Relaxed structures from a DFT study of an interstitial N2 molecule in amorphous Ga-Zn oxide (Ga:Zn = 2:1)

They can include metastable forms and reference structures, such as a clean host or a free molecule. Learned potentials proposed many of the starting structures, and made any amorphous part.

A periodic cell (Ga48N2O96Zn24), relaxed in r2SCAN:
170
Lattice="12.8389 0 0 0 12.8389 0 0 0 12.8389" pbc="T T T"
O 1.43 4.016 0.049
Zn 9.255 7.836 0.075
Zn 4.425 8.215 0.243
O 11.189 10.767 0.213
Ga 12.437 3.98 0.3
O 11.818 2.204 0.413
O 0.684 12.542 0.428
O 5.196 12.285 0.536
O 4.721 6.315 0.565
O 6.913 4.625 0.742
O 5.844 9.532 0.672
Ga 10.053 1.417 0.892
Zn 3.33 11.344 0.908
O 9.186 12.525 0.924
Zn 2.681 2.793 0.97
O 7.667 7.609 1.226
Ga 7.228 2.873 1.3
O 3.144 9.249 1.268
Ga 11.898 6.68 1.447
O 10.714 8.077 1.448
Ga 12.767 0.977 1.479
O 9.009 2.732 1.676
Ga 1.385 8.852 1.712
O 11.667 4.858 1.776
Ga 11.263 9.83 1.787
Ga 7.364 5.962 1.968
Ga 6.971 9.078 2.12
O 1.293 1.97 2.157
O 3.878 3.824 2.151
Ga 4.348 5.623 2.189
O 0.71 7.14 2.187
O 11.17 0.777 2.428
O 0.165 10.139 2.387
O 7.37 10.888 2.398
Zn 5.755 11.986 2.472
Ga 8.934 11.812 2.63
Zn 10.113 4.046 2.666
O 8.98 5.638 2.777
O 3.825 11.525 2.82
O 6.347 2.436 2.878
O 5.952 5.833 3.127
Zn 3.913 9.521 3.098
O 10.175 10.55 3.072
O 3.278 6.538 3.323
Ga 1.532 6.078 3.476
O 5.642 8.885 3.484
Ga 4.721 3.014 3.599
O 8.696 0.438 3.777
Ga 1.696 2.496 3.831
O 2.137 9.212 3.765
O 1.271 4.338 3.991
O 8.227 8.392 3.966
O 5.656 0.112 4.132
Ga 10.44 1.25 4.087
O 3.396 1.741 4.062
Ga 0.929 10.613 4.078
Ga 7.059 1.292 4.242
Ga 9.168 6.808 4.179
O 10.185 3.032 4.307
Ga 3.595 12.688 4.31
O 10.827 7.564 4.443
O 1.634 12.295 4.379
Zn 10.417 9.573 4.756
Zn 5.08 6.025 4.857
Ga 6.749 8.8 4.955
O 4.79 4.088 5.076
O 0.893 6.735 5.091
O 12.347 10.229 5.189
O 0.634 2.296 5.307
Zn 2.375 8.04 5.318
O 11.338 0.35 5.358
O 7.228 2.53 5.577
Zn 8.837 3.645 5.551
O 8.745 5.652 5.587
Ga 11.996 6.813 5.611
Zn 0.396 0.394 5.653
Ga 0.513 4.089 5.748
O 6.379 7.276 6.022
O 6.757 10.272 6.04
O 11.758 5.033 6.144
O 3.748 6.872 6.074
O 3.905 12.095 6.11
O 9.909 10.362 6.417
N 7.738 0.098 6.452
O 1.764 9.326 6.547
Zn 5.677 3.314 6.595
Zn 10.8 11.972 6.657
Ga 12.829 9.539 6.819
Ga 7.883 6.543 6.942
Ga 5.332 11.122 6.876
N 8.704 0.136 6.963
O 1.749 4.372 7.067
O 11.91 7.912 7.11
Ga 3.104 5.623 7.24
Zn 4.994 7.924 7.276
O 8.842 8.057 7.276
Zn 8.282 9.98 7.299
O 1.158 0.064 7.375
O 9.508 3.39 7.42
Ga 2.976 0.005 7.561
O 4.525 9.683 7.653
Ga 10.834 4.59 7.791
O 4.319 4.393 7.881
O 3.725 1.604 7.968
Zn 2.616 9.745 8.12
Ga 10.427 7.837 8.202
O 5.822 12.313 8.196
O 6.473 2.951 8.402
Zn 2.796 3.166 8.436
O 7.473 5.541 8.38
O 12.827 10.425 8.375
O 11.231 12.371 8.497
O 2.217 6.557 8.573
Ga 8.288 2.905 8.724
O 12.363 4.154 8.665
Zn 5.439 1.35 8.817
O 10.166 6.075 8.771
O 4.888 6.935 8.942
O 2.718 11.616 9.024
Zn 5.751 4.838 9.081
Ga 0.801 5.455 9.102
O 7.774 10.521 9.109
Ga 0.746 12.181 9.085
O 8.427 1.168 9.443
O 10.383 9.155 9.513
Ga 11.383 10.754 9.587
Ga 10.142 0.48 9.651
Zn 0.12 2.534 9.679
Ga 6.507 11.73 9.821
O 11.1 2.016 9.856
O 1.76 3.978 9.925
O 1.106 0.944 10.049
Ga 8.505 5.873 10.009
O 12.628 6.744 9.99
Ga 3.301 7.392 9.999
O 7.795 7.784 9.979
O 2.55 9.09 9.953
O 8.832 3.975 10.182
Ga 6.073 7.413 10.319
Ga 8.655 9.396 10.258
Ga 3.401 10.629 10.548
O 5.715 0.648 10.6
O 12.833 11.284 10.661
O 10.083 11.75 10.661
O 6.523 5.624 10.834
O 5.241 10.707 10.781
Ga 10.181 3.043 11.061
Ga 11.334 6.067 11.117
O 4.679 8.049 11.221
O 2.374 6.482 11.338
Zn 7.658 1.067 11.381
O 11.464 4.245 11.546
Ga 2.514 4.653 11.52
O 9.594 6.501 11.479
O 4.238 4.062 11.603
Zn 0.816 7.665 11.572
O 7.532 11.837 11.6
Zn 1.851 0.434 11.737
O 9.41 1.686 11.998
O 2.631 11.427 11.981
O 8.826 9.567 12.079
Ga 4.996 1.022 12.3
Ga 5.569 5.046 12.324
Ga 9.462 11.328 12.338
Ga 0.149 10.94 12.448
Ga 6.126 10.952 12.442
O 3.274 1.442 12.604
O 12.414 6.464 12.565
O 6.508 1.975 12.746
O 0.698 9.176 12.779

A periodic cell (Ga48N2O96Zn24), relaxed in HSE06:
170
Lattice="12.8389 0 0 0 12.8389 0 0 0 12.8389" pbc="T T T"
O 1.419 4.011 0.044
Zn 9.253 7.841 0.08
Zn 4.438 8.215 0.246
O 11.194 10.755 0.214
Ga 12.431 3.978 0.306
O 11.812 2.208 0.42
O 0.664 12.541 0.415
O 5.197 12.279 0.537
O 4.717 6.313 0.572
O 6.902 4.629 0.745
O 5.854 9.533 0.674
Ga 10.049 1.419 0.893
Zn 3.341 11.339 0.907
O 9.201 12.518 0.919
Zn 2.679 2.789 0.962
O 7.67 7.612 1.24
Ga 7.225 2.879 1.293
O 3.144 9.25 1.271
Ga 11.908 6.681 1.448
O 10.727 8.075 1.445
Ga 12.763 0.977 1.471
O 9.003 2.734 1.668
Ga 1.388 8.853 1.708
O 11.665 4.864 1.773
Ga 11.271 9.826 1.787
Ga 7.356 5.965 1.969
Ga 6.972 9.081 2.128
O 1.291 1.959 2.154
O 3.876 3.818 2.152
Ga 4.346 5.613 2.189
O 0.718 7.141 2.183
O 11.17 0.781 2.421
O 0.171 10.129 2.393
O 7.378 10.889 2.393
Zn 5.761 11.983 2.481
Ga 8.941 11.81 2.624
Zn 10.103 4.05 2.662
O 8.964 5.638 2.787
O 3.833 11.531 2.828
O 6.348 2.444 2.871
O 5.944 5.842 3.121
Zn 3.91 9.532 3.099
O 10.178 10.546 3.064
O 3.273 6.516 3.323
Ga 1.528 6.074 3.471
O 5.644 8.903 3.487
Ga 4.72 3.005 3.593
O 8.701 0.437 3.768
Ga 1.694 2.5 3.82
O 2.144 9.211 3.778
O 1.261 4.336 3.98
O 8.213 8.385 3.966
O 5.659 0.138 4.124
Ga 10.446 1.247 4.082
O 3.39 1.741 4.055
Ga 0.935 10.605 4.08
Ga 7.07 1.304 4.225
Ga 9.16 6.811 4.181
O 10.185 3.025 4.297
Ga 3.596 12.692 4.312
O 1.642 12.281 4.385
O 10.816 7.56 4.455
Zn 10.431 9.583 4.758
Zn 5.07 6.015 4.854
Ga 6.745 8.803 4.957
O 4.806 4.076 5.066
O 0.879 6.728 5.077
O 12.362 10.22 5.194
O 11.346 0.348 5.35
O 0.638 2.301 5.294
Zn 2.359 8.026 5.324
O 7.244 2.53 5.562
Zn 8.855 3.647 5.555
O 8.74 5.661 5.59
Ga 11.99 6.81 5.612
Zn 0.407 0.403 5.651
Ga 0.52 4.09 5.741
O 6.378 7.281 6.021
O 6.753 10.272 6.039
O 11.769 5.033 6.148
O 3.742 6.86 6.077
O 3.917 12.113 6.114
O 9.905 10.379 6.408
N 7.719 0.096 6.46
Zn 5.696 3.306 6.582
O 1.752 9.287 6.574
Zn 10.806 11.982 6.661
Ga 12.827 9.532 6.825
Ga 7.882 6.553 6.94
Ga 5.335 11.127 6.876
N 8.685 0.166 6.954
O 1.769 4.357 7.043
O 11.897 7.915 7.104
Ga 3.103 5.618 7.245
Zn 4.987 7.915 7.273
O 8.832 8.065 7.287
Zn 8.283 9.993 7.295
O 1.168 0.069 7.377
O 9.515 3.405 7.43
Ga 2.981 0.01 7.566
O 4.525 9.681 7.621
Ga 10.845 4.598 7.795
O 4.327 4.396 7.877
O 3.729 1.595 7.999
Zn 2.634 9.751 8.114
Ga 10.419 7.845 8.199
O 5.823 12.302 8.208
O 6.485 2.949 8.393
Zn 2.805 3.173 8.422
O 7.473 5.561 8.383
O 12.802 10.457 8.353
O 11.205 12.384 8.501
O 2.216 6.539 8.579
Ga 8.296 2.912 8.727
O 12.374 4.163 8.663
Zn 5.451 1.344 8.828
O 10.165 6.083 8.757
O 4.88 6.94 8.943
O 2.718 11.612 9.02
Zn 5.763 4.831 9.071
Ga 0.802 5.455 9.128
O 7.771 10.514 9.117
Ga 0.753 12.175 9.081
O 8.434 1.185 9.45
O 10.377 9.17 9.501
Ga 11.372 10.77 9.58
Ga 10.141 0.495 9.662
Zn 0.115 2.529 9.682
Ga 6.501 11.715 9.829
O 11.094 2.029 9.868
O 1.761 3.974 9.927
O 2.566 9.088 9.946
O 1.093 0.931 10.049
Ga 8.515 5.883 10
O 12.62 6.736 10.002
Ga 3.301 7.39 10.001
O 7.787 7.78 9.997
O 8.833 3.988 10.18
Ga 6.067 7.396 10.317
Ga 8.653 9.388 10.255
Ga 3.395 10.63 10.548
O 5.719 0.639 10.609
O 12.833 11.264 10.649
O 10.092 11.768 10.672
O 6.505 5.613 10.832
O 5.232 10.706 10.789
Ga 10.17 3.053 11.066
Ga 11.334 6.067 11.132
O 4.681 8.035 11.222
O 2.368 6.474 11.326
Zn 7.659 1.056 11.388
Ga 2.506 4.648 11.522
O 9.598 6.51 11.47
O 4.222 4.06 11.636
O 11.448 4.251 11.564
Zn 0.815 7.661 11.578
O 7.527 11.824 11.599
Zn 1.853 0.428 11.735
O 9.406 1.697 12.003
O 2.631 11.423 11.98
O 8.841 9.569 12.069
Ga 4.998 1.014 12.303
Ga 5.558 5.05 12.327
Ga 9.474 11.322 12.337
Ga 0.143 10.937 12.438
Ga 6.124 10.952 12.444
O 3.28 1.433 12.601
O 12.415 6.465 12.569
O 6.506 1.964 12.755
O 0.704 9.18 12.781
